Relaxed structures: Fm-3m TbAs(100) on Fm-3m PaAs(100)

5 cells of TbAs(100) on 5 of PaAs(100), with [03-1] along [01-3]; the film is strained by −1.0% and −1.0% in the plane and +0.5% along its normal. The learned potential PET-MAD placed the film on the substrate, for up to three pairs of terminations. DFT then relaxed up to 6 Å on each side of the interface, with the rest of the substrate held and the rest of the film rigid, and the same atoms of each slab alone.

The interface (40 As, 20 Pa and 20 Tb atoms), relaxed in r2SCAN+rVV10:
80
Lattice="4.0782 8.1564 0 -8.1564 4.0782 0 0 0 33.6" pbc="T T F"
As -4.073 4.049 6.538
As 0.005 4.049 6.538
As -4.073 8.127 6.538
As 0.005 8.127 6.538
As -4.073 12.205 6.538
Pa -2.029 2.017 6.908
Pa -6.107 6.095 6.908
Pa -2.029 6.095 6.908
Pa 2.049 6.095 6.908
Pa -2.029 10.173 6.908
Pa -8.145 4.078 9.538
Pa -4.067 4.078 9.538
Pa 0.011 4.078 9.538
Pa -4.067 8.156 9.538
Pa 0.011 8.156 9.538
As -2.033 2.04 9.647
As -6.111 6.118 9.647
As -2.033 6.118 9.647
As 2.045 6.118 9.647
As -2.033 10.197 9.647
As -4.064 4.094 12.414
As 0.022 4.078 12.419
As 0 8.16 12.415
As -4.068 12.227 12.419
Pa -2.028 2.042 12.508
Pa -6.103 6.114 12.483
Pa -2.019 6.12 12.488
Pa 2.044 6.118 12.485
As -4.065 8.159 12.454
Pa -2.027 10.207 12.488
Pa -4.065 3.993 15.246
Pa 0.104 8.175 15.247
Pa 0.001 0.085 15.256
Pa -0.067 4.085 15.257
As -2.018 2.052 15.446
As -6.039 6.118 15.419
As 2.049 6.053 15.421
As -2.018 6.186 15.43
Pa -4.057 8.158 15.366
As -2.093 10.208 15.429
As -4.742 2.492 18.266
As -1.498 4.826 18.288
As -7.33 5.664 18.29
As 1.673 7.416 18.269
As -4.002 8.158 18.302
Tb -1.958 2.042 18.428
Tb 1.332 4.548 18.448
Tb -3.521 10.984 18.445
Tb -4.458 5.334 18.456
Tb -1.174 7.686 18.452
As -1.957 2.041 21.298
Tb -4.797 2.456 21.255
As 1.317 4.486 21.265
Tb -1.537 4.88 21.257
As -4.401 5.311 21.265
Tb -7.272 5.702 21.258
Tb 1.709 7.356 21.256
As -1.147 7.751 21.263
Tb -3.996 8.159 21.268
As -3.588 11.003 21.263
Tb -1.955 2.039 24.183
As -4.81 2.448 24.152
Tb 1.308 4.486 24.183
As -1.548 4.895 24.152
Tb -4.402 5.302 24.183
As -7.257 5.71 24.152
As 1.715 7.342 24.152
Tb -1.139 7.749 24.183
As -3.994 8.157 24.152
Tb -3.586 11.011 24.183
Tb -4.812 2.449 26.981
Tb -1.549 4.896 26.981
Tb -7.259 5.712 26.981
Tb 1.713 7.343 26.981
Tb -3.996 8.158 26.981
As -1.955 2.041 27.127
As 1.308 4.488 27.127
As -4.402 5.304 27.127
As -1.139 7.751 27.127
As -3.586 11.013 27.127

The strained slab of Fm-3m TbAs(100) alone (20 As and 20 Tb atoms), relaxed in r2SCAN+rVV10:
40
Lattice="4.0782 8.1564 0 -8.1564 4.0782 0 0 0 22.4" pbc="T T F"
As -4.797 2.45 6.787
As -1.534 4.897 6.787
As -7.244 5.713 6.787
As 1.728 7.344 6.787
As -3.981 8.16 6.787
Tb -1.944 2.042 6.937
Tb 1.319 4.489 6.937
Tb -4.391 5.305 6.937
Tb -1.128 7.752 6.937
Tb -3.575 11.014 6.937
Tb -4.797 2.448 9.729
Tb -1.534 4.895 9.729
Tb -7.243 5.711 9.729
Tb 1.729 7.342 9.729
Tb -3.981 8.158 9.729
As -1.942 2.041 9.77
As 1.32 4.488 9.77
As -4.389 5.304 9.77
As -1.127 7.751 9.77
As -3.573 11.013 9.77
As -4.797 2.446 12.637
As -1.534 4.893 12.637
As -7.244 5.709 12.637
As 1.728 7.34 12.637
As -3.981 8.156 12.637
Tb -1.941 2.038 12.668
Tb 1.321 4.484 12.668
Tb -4.388 5.3 12.668
Tb -1.126 7.747 12.668
Tb -3.573 11.01 12.668
Tb -4.799 2.447 15.466
Tb -1.536 4.894 15.466
Tb -7.245 5.71 15.466
Tb 1.727 7.341 15.466
Tb -3.983 8.157 15.466
As -1.942 2.039 15.613
As 1.321 4.486 15.613
As -4.388 5.302 15.613
As -1.126 7.749 15.613
As -3.573 11.012 15.613
